Relaxed structures: amorphous SiO2/HfO2 with an oxide layer of 50% Eu and 50% Gd

Each slab has the added oxide between SiO2 below and HfO2 above. Learned potentials melted, quenched and relaxed it. DFT then relaxed only its middle, for up to 12 steps.

A slab (Eu4Gd4Hf24O108Si24), relaxed in r2SCAN:
164
Lattice="10.5 0 0 0 10.5 0 0 0 29" pbc="T T F"
O 6.786 10.088 5.193
O 1.712 0.873 5.321
O 9.535 0.22 5.398
O 4.285 0.281 5.386
O 4.627 8.132 5.452
O 3.583 2.873 5.745
O 4.343 5.45 5.699
O 7.779 2.079 5.752
O 2.183 6.984 5.767
Si 5.308 9.598 5.803
Si 8.001 0.454 5.931
Si 3.167 1.306 5.953
Si 0.483 0.132 6.133
O 9.868 6.897 6.077
Si 3.774 6.914 6.163
O 8.024 4.979 6.343
O 0.832 9.074 6.406
Si 4.42 4.039 6.527
Si 0.841 7.464 6.555
Si 7.532 3.424 6.676
O 5.934 3.531 6.734
Si 8.569 6.41 6.966
O 7.524 7.674 7.208
O 5.565 9.463 7.4
O 7.997 10.326 7.46
O 0.487 0.898 7.579
O 3.092 1.121 7.559
O 3.866 6.94 7.808
O 8.294 2.97 8.027
O 3.903 4.361 8.041
Si 7.041 9.083 7.962
O 1.005 6.893 8.079
Si 1.804 0.98 8.524
O 9.058 6.115 8.477
Si 3.947 5.738 8.915
Si 8.583 4.447 8.964
O 1.842 2.55 9.092
O 7.126 9.018 9.542
O 7.171 4.751 9.636
Si 1.005 7.473 9.636
O 1.889 0.039 9.817
O 0.058 8.817 9.842
O 2.639 5.098 9.863
O 9.581 3.764 9.979
O 5.088 6.055 9.968
O 10.02 1.051 10.175
O 2.522 7.887 10.197
Si 2.24 3.547 10.296
O 0.386 6.348 10.599
Si 0.445 10.235 10.561
Si 6.415 5.57 10.81
Si 9.996 2.525 10.907
Si 6.672 8.52 10.999
O 5.042 8.702 11.103
O 7.118 6.99 11.214
O 3.46 3.045 11.252
O 0.965 3.147 11.339
Si 3.512 8.194 11.469
O 6.269 4.668 12.098
O 7.244 9.51 12.148
Si 0.228 6.078 12.181
O 0.42 10.237 12.174
O 9.205 2.277 12.312
O 3.69 6.792 12.273
O 9.575 5.061 12.541
O 3.123 9.405 12.465
O 1.592 5.247 12.786
Si 3.554 2.897 12.869
O 0.318 7.474 12.983
O 4.841 1.95 13.16
Eu 8.888 0.131 13.272
Si 3.037 5.784 13.35
Eu 5.288 10.179 13.357
O 3.891 4.391 13.529
O 2.236 2.31 13.601
Gd 0.121 3.528 13.744
Eu 6.569 3.36 13.762
Gd 1.903 0.089 13.954
O 7.06 0.968 14.405
O 5.432 8.062 14.612
O 9.025 8.751 14.625
O 2.8 6.569 14.728
O 10.446 1.12 14.816
O 8.504 3.516 14.947
Hf 0.149 7.605 14.95
O 3.837 10.114 14.989
O 10.201 5.653 15.147
O 1.658 8.787 15.366
Hf 3.666 8.213 15.622
Eu 7.333 7.836 15.658
O 5.836 3.926 15.921
O 0.627 3.509 16.263
Hf 9.135 4.622 16.407
Gd 7.196 1.291 16.581
Hf 0.112 1.517 16.735
O 6.505 9.551 16.718
Si 4.88 4.703 16.948
O 4.402 6.279 16.917
O 9.859 7.55 16.926
O 7.66 5.949 17.096
O 3.519 3.762 17.234
O 9.156 0.204 17.328
O 1.613 0.438 17.274
O 8.8 2.765 17.466
O 3.718 8.978 17.599
Hf 1.638 4.265 17.896
O 1.885 6.316 18.068
O 5.605 1.123 18.204
O 10.166 4.978 18.363
Hf 5.579 9.6 18.405
O 5.508 4.73 18.535
Hf 10.494 7.043 18.612
O 0.773 2.644 18.749
Hf 2.283 9.857 18.776
Hf 7.153 6.148 19.006
O 5.622 7.453 19.031
Hf 3.772 6.476 19.058
O 0.477 8.989 19.07
Gd 4.371 2.662 19.191
Hf 9.11 9.913 19.163
O 7.267 9.535 19.255
Hf 9.424 3.078 19.36
O 8.639 7.509 19.426
O 3.032 0.923 19.73
O 2.955 4.604 19.695
O 8.654 1.25 19.797
O 8.035 4.513 19.822
O 2.92 8.08 19.832
O 4.318 2.829 21.425
O 9.569 2.825 21.421
O 4.319 6.328 21.424
O 9.568 6.324 21.422
O 4.318 9.826 21.424
O 9.568 9.823 21.422
O 1.79 2.825 21.62
O 7.041 2.824 21.619
O 1.791 6.327 21.619
O 7.039 6.324 21.617
O 1.79 9.827 21.62
O 7.039 9.825 21.617
Hf 2.903 1.076 21.908
Hf 8.153 1.075 21.904
Hf 2.903 4.578 21.908
Hf 8.154 4.575 21.904
Hf 2.904 8.077 21.907
Hf 8.153 8.075 21.905
Hf 0.316 2.824 23.008
Hf 5.568 2.825 23.009
Hf 0.316 6.324 23.007
Hf 5.567 6.324 23.008
Hf 0.317 9.824 23.008
Hf 5.567 9.824 23.009
O 1.461 1.074 23.432
O 4.269 1.078 23.382
O 6.712 1.074 23.43
O 9.518 1.077 23.379
O 1.46 4.575 23.43
O 4.269 4.581 23.384
O 6.712 4.574 23.43
O 9.519 4.576 23.38
O 1.461 8.075 23.432
O 4.27 8.078 23.383
O 6.712 8.074 23.428
O 9.519 8.075 23.38

A slab (Eu4Gd4Hf24O108Si24), relaxed in r2SCAN:
164
Lattice="10.5 0 0 0 10.5 0 0 0 29" pbc="T T F"
O 10.209 9.089 5.203
O 7.659 10.104 5.194
O 9.969 1.146 5.291
O 5.818 1.536 5.308
O 5.078 9.391 5.268
O 4.571 6.675 5.384
O 2.568 8.235 5.404
O 1.618 2.688 5.554
Si 9.177 10.267 5.724
Si 6.171 0 5.769
O 4.926 4.071 5.755
O 2.42 5.132 5.795
O 7.561 3.459 5.943
Si 4.148 8.184 5.858
Si 1.2 8.951 5.918
O 1.77 10.483 5.929
Si 0.911 1.338 6.06
Si 6.017 2.934 6.147
Si 4.015 5.354 6.172
Si 1.333 4.062 6.388
O 10.188 4.301 6.395
Si 8.727 3.839 7.032
O 0.701 8.116 7.222
O 6.209 0.022 7.399
O 9.097 10.41 7.364
O 4.386 8.223 7.48
O 0.667 1.459 7.659
O 5.759 2.565 7.718
O 4.184 5.686 7.781
O 1.819 3.884 7.91
O 8.077 5.046 7.893
O 8.884 2.545 8.005
Si 9.695 1.157 8.25
Si 5.887 1.155 8.509
Si 4.749 7.035 8.541
O 6.361 6.863 8.751
Si 0.97 7.788 8.756
O 1.433 6.239 8.994
Si 7.366 5.659 9.205
Si 1.668 4.66 9.345
O 2.099 8.775 9.344
O 4.572 0.953 9.38
O 7.164 0.988 9.518
O 10.143 8.179 9.585
O 9.915 0.662 9.744
O 4.229 7.527 10.03
O 3.052 4.258 10.109
O 6.675 4.485 10.114
O 8.441 6.424 10.103
O 0.512 4.229 10.429
Si 8.952 7.846 10.611
Si 3.022 8.562 10.644
O 7.872 9.11 10.657
Si 7.367 0.151 10.897
Si 4.475 0.745 10.981
O 3.468 10.036 11.158
Si 10.055 0.776 11.335
O 5.912 0.275 11.62
O 3.908 2.1 11.635
Si 3.44 3.659 11.564
O 0.503 1.974 11.745
O 8.475 0.958 11.813
Si 6.433 4.501 11.751
Si 0.527 3.607 11.972
O 4.75 4.529 11.978
O 2.606 7.888 12.004
O 0.069 9.91 12.005
O 6.82 6.004 12.236
O 9.452 7.587 12.15
O 2.115 3.766 12.52
O 7.061 3.392 12.681
Eu 4.747 6.944 12.659
O 9.919 3.974 13.042
Si 9.86 8.871 13.076
O 8.566 9.464 13.823
O 3.076 6.343 13.866
O 4.913 8.786 13.901
Gd 8.425 2.302 14.162
Eu 7.81 5.784 14.314
O 0.421 8.609 14.256
Gd 2.686 8.705 14.333
O 10.353 1.432 14.692
O 5.631 5.96 14.716
Gd 6.691 9.259 15.143
Eu 1.772 2.259 15.193
O 8.143 4.005 15.454
Hf 3.844 5.77 15.538
O 2.327 0.234 15.72
O 7.837 0.54 15.806
O 7.907 7.506 15.816
Gd 10.069 10.074 15.803
O 2.872 4.068 15.894
O 2.917 7.488 16.091
O 1.269 2.298 17.5
O 6.424 9.237 17.547
O 9.15 1.978 17.597
Eu 7.768 3.827 17.642
O 1.12 9.276 17.643
O 6.429 2.075 17.735
O 3.729 2.179 17.716
O 3.952 5.724 17.665
O 6.715 5.858 17.743
O 8.984 9.341 17.681
O 1.407 5.726 17.799
O 3.721 9.253 17.812
Hf 2.629 0.44 17.944
Hf 7.709 7.615 17.863
Hf 7.791 0.547 17.999
Hf 2.675 3.964 18.009
Hf 2.655 7.499 18.081
O 9.384 7.217 18.926
O 9.474 4.109 19.038
Hf 10.454 2.208 19.136
Hf 5.338 5.701 19.249
Hf 10.404 9.245 19.224
Hf 5.148 2.217 19.259
Hf 0.132 5.686 19.301
Hf 5.167 9.255 19.264
O 4.099 4.007 19.44
O 4.052 0.484 19.505
O 9.313 0.478 19.527
O 4.125 7.438 19.484
O 1.34 0.506 19.581
O 6.582 0.401 19.692
O 1.405 3.894 19.687
O 6.569 3.981 19.701
O 1.322 7.562 19.712
O 6.645 7.594 19.671
O 0.193 2.233 21.34
O 5.444 2.236 21.344
O 0.198 5.736 21.343
O 5.447 5.734 21.343
O 0.196 9.238 21.343
O 5.447 9.237 21.344
O 2.722 2.236 21.542
O 7.972 2.234 21.539
O 2.725 5.734 21.541
O 7.975 5.735 21.538
O 2.725 9.236 21.541
O 7.973 9.235 21.547
Hf 1.611 0.484 21.826
Hf 6.861 0.485 21.829
Hf 1.611 3.985 21.827
Hf 6.861 3.985 21.826
Hf 1.613 7.485 21.826
Hf 6.862 7.484 21.828
Hf 4.197 2.234 22.931
Hf 9.448 2.233 22.927
Hf 4.199 5.733 22.93
Hf 9.447 5.733 22.928
Hf 4.199 9.235 22.929
Hf 9.451 9.234 22.931
O 0.246 0.486 23.3
O 5.495 0.486 23.302
O 0.243 3.984 23.297
O 5.494 3.983 23.3
O 0.245 7.486 23.299
O 5.495 7.483 23.301
O 3.053 0.485 23.353
O 8.305 0.486 23.355
O 3.052 3.985 23.355
O 8.303 3.985 23.351
O 3.055 7.485 23.352
O 8.304 7.482 23.354

A slab (Eu4Gd4Hf24O108Si24), relaxed in r2SCAN:
164
Lattice="10.5 0 0 0 10.5 0 0 0 30" pbc="T T F"
O 7.376 3.233 5.404
O 6.539 0.26 5.812
Si 7.037 1.801 6.189
O 9.09 5.178 6.304
Si 7.638 4.477 6.445
O 6.461 5.6 6.358
O 8.537 1.467 6.717
O 4.227 7.091 6.818
O 10.352 9.984 6.774
O 5.668 2.308 6.929
O 6.605 8.215 6.877
O 0.634 2.072 6.997
O 10.481 7.232 7.032
Si 6.073 9.755 7.029
Si 5.798 6.813 7.187
O 4.453 9.65 7.166
Si 9.944 0.983 7.303
O 2.06 8.692 7.299
O 3.15 3.108 7.394
O 0.946 4.693 7.406
Si 10.15 5.696 7.43
Si 0.469 8.68 7.549
Si 3.575 8.362 7.636
Si 1.544 3.213 7.735
O 7.687 3.846 7.943
Si 4.573 2.698 8.055
O 6.627 10.364 8.444
O 5.784 6.479 8.794
O 9.738 0.863 8.904
O 9.519 5.755 8.923
O 4.537 1.378 9.011
O 5.279 3.87 8.97
O 0.088 8.867 9.131
O 3.736 7.984 9.225
O 1.504 2.949 9.323
Si 6.876 3.673 9.327
Si 5.978 0.838 9.576
O 6.974 2.121 9.807
Si 4.63 6.692 9.93
Si 0.048 10.34 9.901
O 1.615 0.445 10.204
O 7.493 4.753 10.361
O 3.665 5.427 10.366
Si 8.936 5.542 10.394
Si 1.869 2.056 10.598
O 5.698 0.103 10.995
O 3.255 2.77 11.081
O 9.969 4.552 11.091
O 8.877 6.983 11.164
O 5.15 7.364 11.26
O 9.8 10.2 11.312
Si 3.372 4.354 11.62
O 0.725 2.312 11.715
Gd 3.288 8.784 11.738
Si 0.423 3.836 12.156
O 1.851 4.617 12.181
O 1.189 8.916 12.616
Si 5.59 0.267 12.666
O 4.484 4.503 12.783
Si 8.78 7.245 12.769
Si 10.411 9.849 12.777
O 3.123 7.204 13.046
O 4.746 1.544 13.09
O 4.847 9.403 13.154
O 7.093 0.38 13.327
O 7.412 6.827 13.34
O 10.074 6.513 13.437
Gd 5.266 6.594 13.428
O 9.085 8.822 13.425
O 10.096 3.847 13.554
O 0.114 0.484 13.825
Si 10.149 5.22 14.422
Eu 5.046 3.036 14.663
Eu 1.897 7.535 14.781
Si 7.274 0.936 14.864
O 7.439 2.561 14.867
O 1.135 5.327 14.978
Si 8.826 8.949 15.233
O 6.102 5.031 15.386
O 4.58 7.373 15.42
O 8.55 0.062 15.454
O 2.492 9.607 15.539
O 9.117 5.303 15.644
O 5.909 0.66 15.699
O 10.33 8.613 15.748
Gd 0.764 0.321 15.88
O 3.607 4.161 15.922
O 7.843 8.067 16.102
Eu 4.5 9.48 16.256
Hf 7.708 4.003 16.405
Hf 4.546 5.746 16.561
O 2.042 1.972 16.688
Gd 1.566 4.229 16.775
O 2.559 6.439 16.78
O 9.251 2.804 17.101
O 6.11 3.041 17.204
Eu 9.34 7.18 17.735
O 7.794 5.332 18.057
O 3.848 8.425 18.221
O 0.502 0.438 18.34
O 4.205 0.472 18.3
O 0.579 5.613 18.334
O 0.798 8.225 18.387
O 4.239 5.72 18.521
Hf 2.391 1.565 18.62
O 7.603 0.941 18.662
Hf 5.715 1.88 18.73
Hf 2.415 7.077 18.729
Hf 9.495 1.855 18.807
O 3.78 2.914 19.125
O 0.974 2.968 19.07
O 9.047 8.725 19.425
O 6.003 8.729 19.809
O 6.136 3.433 19.927
Hf 0.566 9.542 19.905
Hf 4.182 9.541 19.921
O 9.124 3.436 19.963
Hf 0.387 4.633 20.042
Hf 7.601 4.864 19.998
Hf 7.55 9.888 20.045
Hf 4.37 4.581 20.087
O 2.404 8.449 20.32
O 2.294 0.489 20.358
O 2.35 5.552 20.379
O 9.465 0.541 20.51
O 5.739 0.66 20.497
O 9.34 5.928 20.486
O 5.909 5.855 20.564
O 0.612 4.636 22.131
O 4.106 4.637 22.13
O 7.609 4.641 22.125
O 0.606 9.887 22.128
O 4.115 9.888 22.126
O 7.605 9.889 22.128
O 0.608 1.912 22.328
O 4.111 1.912 22.321
O 7.609 1.917 22.312
O 0.611 7.162 22.323
O 4.109 7.164 22.319
O 7.608 7.165 22.321
Hf 2.358 0.799 22.611
Hf 5.861 0.797 22.61
Hf 9.356 0.799 22.612
Hf 2.359 6.047 22.616
Hf 5.858 6.049 22.611
Hf 9.358 6.05 22.611
Hf 0.608 3.385 23.715
Hf 4.111 3.381 23.713
Hf 7.609 3.383 23.707
Hf 0.609 8.633 23.711
Hf 4.11 8.633 23.711
Hf 7.608 8.634 23.712
O 2.36 2.234 24.139
O 5.863 2.232 24.136
O 9.354 2.235 24.138
O 2.358 4.675 24.089
O 5.857 4.674 24.081
O 9.357 4.677 24.082
O 2.36 7.485 24.139
O 5.857 7.483 24.138
O 9.358 7.485 24.137
O 2.359 9.926 24.08
O 5.858 9.925 24.086
O 9.354 9.926 24.083

A slab (Eu4Gd4Hf24O108Si24), relaxed in r2SCAN:
164
Lattice="10.5 0 0 0 10.5 0 0 0 29" pbc="T T F"
O 6.931 1.698 5.04
O 6.355 4.455 5.269
O 7.755 9.486 5.264
O 8.863 3.273 5.389
O 6.727 7.056 5.539
O 9.401 7.14 5.627
Si 7.271 3.165 5.684
Si 6.895 0.259 5.841
O 5.298 10.439 5.844
O 0.881 2.665 5.877
Si 8.002 7.991 5.926
O 4.234 6.1 5.954
Si 5.842 5.8 6.085
O 1.516 6.285 6.093
O 3.029 1.208 6.462
Si 10.006 3.238 6.526
O 3.01 3.944 6.484
Si 10.464 6.344 6.633
Si 2.876 5.554 6.678
Si 2.219 2.569 6.796
Si 4.367 0.51 7.047
O 10.113 4.796 6.972
O 7.133 3.147 7.297
O 7.339 0.576 7.4
O 8.03 8.326 7.51
O 6.109 5.636 7.672
O 9.803 2.257 7.845
O 5.075 1.674 7.95
O 4.183 9.731 8.009
O 10.271 7.116 8.057
Si 6.678 1.872 8.167
O 2.779 5.827 8.277
O 1.797 2.549 8.376
Si 8.895 7.682 8.715
Si 0.364 2.219 9.098
Si 6.468 6.271 9.085
O 5.714 7.692 9.15
Si 4.496 8.794 9.35
O 8.052 6.482 9.364
O 6.853 2.3 9.736
O 9.145 8.919 9.704
O 0.437 0.781 9.768
Si 2.74 6.233 9.828
O 3.345 7.732 9.908
O 6.154 5.041 10.082
O 10.445 3.228 10.325
O 1.208 6.219 10.347
O 4.814 9.747 10.564
Si 6.67 3.642 10.698
O 3.551 5.213 10.826
O 1.95 9.588 11.104
Si 0.882 0.219 11.234
Si 9.106 8.924 11.321
O 8.116 3.843 11.355
O 5.407 3.357 11.706
Si 9.679 3.634 11.691
O 9.704 7.45 11.691
Si 0.473 6.468 11.757
O 7.645 8.989 11.944
O 9.999 10.141 11.895
Si 4.165 4.388 12.084
Eu 5.949 0.18 12.19
O 1.391 1.468 12.164
O 10.336 5.027 12.27
Gd 3.269 8.844 12.605
O 3.029 3.427 12.754
O 1.509 7.074 12.828
O 3.824 0.747 12.883
O 7.63 1.165 13.113
Si 2.671 1.832 13.1
O 9.708 2.79 13.11
O 4.548 5.43 13.284
O 5.371 8.913 13.32
O 7.116 5.283 13.769
Gd 7.184 7.79 13.806
Si 8.781 1.711 14.025
O 1.85 9.325 14.275
O 9.389 7.024 14.501
Si 5.682 5.299 14.56
O 2.298 2.024 14.682
Gd 9.195 4.773 14.725
Hf 0.732 7.693 14.683
O 9.614 0.562 14.87
O 8.22 2.677 15.209
Gd 2.602 4.296 15.345
O 5.789 6.733 15.334
O 1.647 6.197 15.369
O 5.003 4.149 15.503
O 7.749 8.879 15.851
Eu 1.848 0.228 15.95
O 0.42 3.765 16.118
O 7.917 5.095 16.424
O 0.148 8.969 16.454
O 3.508 9.534 16.646
Hf 8.956 10.218 16.558
Eu 7.288 7.041 17.047
Eu 7.237 3.178 17.112
O 10.081 1.308 17.581
O 2.564 4.415 17.692
O 5.351 1.93 17.8
Hf 0.539 3.141 17.918
O 7.546 0.495 17.979
O 2.332 1.881 17.983
O 9.476 6.674 18.002
O 2.118 7.123 18.05
O 5.407 7.418 18.186
Hf 3.671 8.476 18.198
O 5.769 4.502 18.334
Hf 0.317 8.141 18.364
Hf 4.059 3.336 18.462
O 9.033 3.634 18.626
O 1.772 9.536 18.846
O 9.425 9.521 18.854
Hf 5.849 0.778 19.274
Hf 9.18 0.909 19.42
O 4.29 10.018 19.367
O 0.673 4.491 19.512
Hf 2.226 5.75 19.535
Hf 2.408 0.692 19.611
Hf 9.325 5.461 19.553
Hf 5.502 5.979 19.615
O 7.481 6.429 19.878
O 0.536 1.626 20.027
O 4.074 1.943 20.043
O 3.868 4.631 19.963
O 7.44 1.754 20.121
O 0.449 6.985 20.094
O 3.816 7.151 20.101
O 2.225 0.585 21.7
O 5.728 0.586 21.699
O 9.223 0.579 21.697
O 2.22 5.834 21.698
O 5.726 5.836 21.695
O 9.229 5.829 21.696
O 2.226 3.11 21.888
O 5.725 3.111 21.886
O 9.225 3.105 21.892
O 2.226 8.36 21.889
O 5.725 8.362 21.887
O 9.227 8.356 21.889
Hf 0.476 1.991 22.18
Hf 3.975 1.994 22.181
Hf 7.474 1.992 22.182
Hf 0.475 7.24 22.182
Hf 3.974 7.246 22.178
Hf 7.474 7.243 22.176
Hf 2.225 4.578 23.28
Hf 5.725 4.579 23.277
Hf 9.226 4.577 23.28
Hf 2.226 9.827 23.281
Hf 5.726 9.828 23.28
Hf 9.225 9.825 23.28
O 3.974 5.87 23.648
O 7.475 5.87 23.648
O 0.473 0.617 23.652
O 3.976 0.619 23.651
O 7.476 0.619 23.656
O 0.477 3.426 23.706
O 3.976 3.429 23.706
O 7.472 3.429 23.706
O 0.473 5.867 23.657
O 0.476 8.676 23.708
O 3.977 8.678 23.708
O 7.474 8.677 23.703

A slab (Eu4Gd4Hf24O108Si24), relaxed in r2SCAN:
164
Lattice="10.5 0 0 0 10.5 0 0 0 30" pbc="T T F"
O 0.493 5.216 5.445
O 2.573 7.153 5.633
O 10.473 7.84 5.888
O 10.097 2.412 6.048
Si 1.056 6.641 6.07
O 5.292 7.533 6.152
O 3.752 9.564 6.185
O 7.954 8.522 6.298
Si 0.107 3.94 6.437
O 7.368 5.939 6.512
Si 3.743 7.962 6.485
O 5.491 1.182 6.651
Si 6.806 7.455 6.768
Si 9.496 8.738 6.84
O 10.063 10.273 6.775
O 2.925 1.389 6.924
Si 4.159 0.345 7.077
O 1.523 3.655 7.141
O 8.011 1.134 7.185
Si 9.605 1.288 7.157
O 6.892 3.44 7.305
O 9.396 4.462 7.374
Si 7.82 4.749 7.538
Si 6.64 1.864 7.582
O 1.114 6.364 7.662
Si 2.595 2.684 7.814
O 3.295 7.754 8.049
O 3.906 3.559 8.133
O 6.683 7.696 8.38
O 9.544 8.254 8.401
O 5.128 5.672 8.601
O 4.412 10.347 8.613
O 10.08 1.79 8.651
Si 2.109 6.927 8.794
O 6.284 1.548 9.148
O 7.615 5.301 9.056
O 2.072 2.208 9.25
Si 4.027 4.717 9.254
Si 6.416 6.373 9.264
O 2.7 5.621 9.554
O 1.284 7.937 9.737
Si 5.307 0.446 9.793
Si 0.578 2.053 9.858
Si 10.156 7.942 9.891
O 6.385 9.989 10.516
O 4.558 4.168 10.677
O 0.075 3.289 10.764
O 9.827 6.626 10.801
O 6.428 6.675 10.845
O 0.432 0.802 10.861
O 4.268 0.949 10.928
O 9.637 9.126 10.862
Si 9.911 10.421 11.738
O 2.374 3.5 11.813
O 4.585 8.074 11.988
Si 6.94 10.087 12.01
O 8.38 0.401 12.192
Si 0.82 3.59 12.183
Si 3.888 3.986 12.159
Si 6.019 7.399 12.262
Si 10.253 6.506 12.403
Si 4.385 1.186 12.509
O 7.126 8.627 12.585
O 0.221 4.964 12.723
O 1.027 7.471 12.749
O 4.663 2.718 12.851
O 5.806 0.401 12.981
O 3.817 5.187 13.146
O 0.324 10.282 13.104
O 2.958 0.774 13.274
O 0.66 2.38 13.288
Gd 3.146 7.193 13.3
O 9.193 7.004 13.493
O 6.123 6.572 13.634
Si 1.319 0.975 13.73
Eu 0.121 8.38 14.764
O 3.498 8.639 14.847
Eu 7.34 0.467 15.121
Eu 7.606 7.079 15.233
O 8.696 9.238 15.25
O 1.312 0.646 15.298
Eu 3.591 0.134 15.664
O 8.391 2.206 15.755
O 2.094 6.529 15.794
O 5.513 1.157 16.148
O 9.86 6.797 16.12
O 6.181 8.474 16.396
Gd 4.02 7.484 16.709
O 3.164 2.176 16.78
O 0.036 4.094 16.828
O 7.396 5.267 16.86
Hf 8.575 3.583 17.087
Hf 0.772 5.933 17.062
Gd 1.112 2.037 17.52
O 3.078 9.413 17.46
Hf 4.794 2.171 17.848
O 6.787 2.982 18.173
O 9.462 2.215 18.483
O 5.44 6.876 18.508
Gd 6.808 8.752 18.516
O 0.795 0.029 18.61
O 5.719 0.356 18.648
O 2.862 7.024 18.583
O 0.323 7.304 18.555
O 4.519 4.024 18.752
Hf 6.706 5.3 18.897
Hf 1.817 8.765 18.901
O 1.467 3.663 19.137
O 8.618 4.562 19.222
O 8.348 10.246 19.26
O 7.969 7.043 19.381
Hf 7.4 1.532 19.464
O 3.506 1.631 19.457
Hf 10.047 0.295 20.199
Hf 10.049 3.498 20.195
Hf 3.198 3.704 20.197
Hf 4.261 6.999 20.226
Hf 9.744 7.017 20.209
Hf 4.512 0.072 20.298
O 3.154 8.989 20.337
O 0.265 8.844 20.622
O 5.697 8.852 20.578
O 0.207 5.384 20.738
O 5.85 5.554 20.692
O 5.873 1.682 20.753
O 0.737 1.843 20.758
O 8.709 1.925 20.821
O 3.086 5.518 20.76
O 4.551 0.13 22.338
O 9.802 0.127 22.334
O 4.552 3.634 22.34
O 9.803 3.628 22.33
O 4.551 7.13 22.341
O 9.8 7.127 22.331
O 1.831 0.126 22.537
O 7.081 0.126 22.524
O 1.833 3.625 22.534
O 7.082 3.626 22.525
O 1.832 7.128 22.536
O 7.078 7.124 22.532
Hf 0.719 1.876 22.819
Hf 5.967 1.876 22.815
Hf 0.719 5.376 22.816
Hf 5.964 5.374 22.823
Hf 0.718 8.876 22.819
Hf 5.966 8.876 22.818
Hf 3.306 0.126 23.925
Hf 8.552 0.124 23.916
Hf 3.304 3.626 23.927
Hf 8.555 3.624 23.915
Hf 3.304 7.126 23.927
Hf 8.555 7.123 23.917
O 4.602 1.879 24.292
O 7.408 1.874 24.339
O 9.85 1.879 24.29
O 2.158 5.377 24.346
O 4.601 5.377 24.302
O 7.409 5.372 24.345
O 9.85 5.374 24.287
O 4.603 8.879 24.296
O 7.41 8.877 24.34
O 9.851 8.873 24.29
O 2.159 1.877 24.351
O 2.16 8.877 24.35

A slab (Eu4Gd4Hf24O108Si24), relaxed in r2SCAN:
164
Lattice="10.5 0 0 0 10.5 0 0 0 29" pbc="T T F"
O 1.396 0.926 5.112
O 4.021 1.155 5.154
O 2.792 8.955 5.159
O 6.609 2.054 5.308
O 0.823 3.657 5.418
Si 2.76 0.124 5.572
O 9.337 1.757 5.559
O 4.261 6.503 5.609
O 4.731 3.863 5.682
Si 0.438 2.083 5.802
Si 5.057 2.26 5.84
O 1.676 6.366 6.006
Si 2.963 7.455 5.99
O 9.622 5.495 6.219
Si 7.914 2.068 6.313
Si 0.707 5.04 6.356
Si 5.08 5.308 6.407
O 6.716 5.609 6.42
O 8.079 3.522 7.017
Si 8.201 5.135 6.989
O 2.84 0.066 7.191
O 0.707 1.94 7.384
O 7.493 1.018 7.503
O 5.08 1.998 7.453
O 3.342 8.028 7.467
O 5.368 9.921 7.766
O 1.086 4.467 7.868
O 4.499 5.243 7.936
Si 3.788 9.513 7.96
Si 6.01 0.874 8.182
O 8.447 5.785 8.446
Si 0.792 3.009 8.587
O 6.398 7.678 8.97
O 8.977 8.323 9.005
O 9.839 3.064 9.319
Si 7.914 7.112 9.311
O 9.72 0.414 9.407
Si 4.089 5.332 9.49
O 3.964 9.277 9.571
O 1.818 2.449 9.738
O 6.115 0.73 9.783
O 2.558 5.023 9.913
Si 5.108 8.146 9.938
O 4.226 6.828 10.024
Si 9.476 9.444 10.064
Si 9.489 1.8 10.259
O 4.993 4.449 10.548
O 8.02 1.92 10.894
O 7.906 6.896 10.935
O 0.226 8.957 10.933
Si 7.096 0.559 11.071
O 8.218 9.811 11.095
Si 1.502 2.393 11.356
Si 2.024 5.307 11.434
O 5.765 8.447 11.384
O 0.016 1.746 11.512
O 0.93 6.456 11.469
O 1.393 3.9 11.941
Si 4.855 4.94 12.116
Si 6.829 7.38 12.085
Si 0.854 7.963 12.128
O 2.527 1.567 12.269
O 3.346 5.592 12.39
O 5.945 6.072 12.443
O 6.489 0.568 12.509
O 2.332 8.384 12.543
O 4.95 3.777 13.21
O 10.332 8.033 13.344
O 7.325 8.099 13.427
Gd 6.703 2.432 13.641
Eu 9.183 9.809 13.625
Si 2.339 0.787 13.71
O 8.163 3.983 13.724
O 0.753 0.48 13.911
O 3.718 10.43 13.902
Gd 3.65 8.298 14.211
O 8.522 1.25 14.795
O 2.589 1.67 15.101
O 5.076 6.791 15.144
Si 7.968 4.525 15.226
Gd 0.383 2.579 15.29
Eu 4.223 4.686 15.289
O 8.112 6.114 15.313
O 5.75 1.415 15.368
Hf 6.941 7.635 15.488
O 6.437 3.997 15.746
O 2.093 4.116 15.703
O 8.39 9.197 15.675
Hf 4.064 0.551 16.003
O 2.786 9.19 16.034
O 5.711 9.46 15.973
O 9.161 3.802 16.087
Hf 7.33 0.481 16.174
O 4.208 2.255 17.412
O 0.383 2.285 17.493
O 7.251 7.386 17.546
O 7.508 2.07 17.612
O 4.326 4.877 17.685
O 0.549 10.195 17.801
Gd 2.236 3.69 17.878
Eu 9.308 8.717 17.945
O 3.913 10.332 17.939
Hf 5.89 3.472 18.004
O 7.542 4.668 18.044
O 0.304 4.85 17.994
Hf 2.204 9 17.963
O 7.479 10.103 18.019
Hf 9.269 3.55 18.137
O 0.848 7.566 18.229
Eu 5.57 8.746 18.289
O 3.574 7.592 18.473
Hf 0.507 0.931 19.375
Hf 7.477 6.136 19.414
Hf 7.555 0.931 19.501
Hf 4.02 1.082 19.502
O 2.258 2.071 19.491
O 5.787 2.12 19.523
Hf 4.168 5.993 19.46
Hf 0.339 6.103 19.482
O 9.279 2.085 19.561
O 9.128 7.237 19.556
O 5.743 4.661 19.846
O 2.288 5.139 19.808
O 5.804 7.168 19.799
O 9.225 4.759 19.944
O 2.224 10.004 19.867
O 9.288 10.095 19.898
O 5.721 10.17 19.983
O 0.5 0.722 21.555
O 4.01 0.722 21.557
O 7.5 0.722 21.558
O 0.505 5.973 21.555
O 4.008 5.97 21.556
O 7.502 5.972 21.556
O 0.505 3.442 21.744
O 4.007 3.441 21.746
O 7.509 3.442 21.748
O 0.501 8.693 21.758
O 4.004 8.692 21.755
O 7.499 8.691 21.757
Hf 2.256 4.556 22.033
Hf 5.757 4.558 22.033
Hf 9.256 4.556 22.034
Hf 2.252 9.804 22.039
Hf 5.752 9.809 22.044
Hf 9.249 9.805 22.041
Hf 0.503 1.969 23.138
Hf 4.005 1.969 23.14
Hf 7.505 1.97 23.142
Hf 0.501 7.215 23.145
Hf 4.003 7.216 23.144
Hf 7.499 7.216 23.145
O 2.253 0.67 23.511
O 5.753 0.673 23.521
O 9.25 0.67 23.514
O 2.252 5.917 23.511
O 5.754 5.919 23.515
O 9.253 5.918 23.513
O 2.253 3.112 23.558
O 5.755 3.116 23.559
O 9.257 3.114 23.564
O 2.252 8.359 23.567
O 5.75 8.363 23.573
O 9.248 8.36 23.569
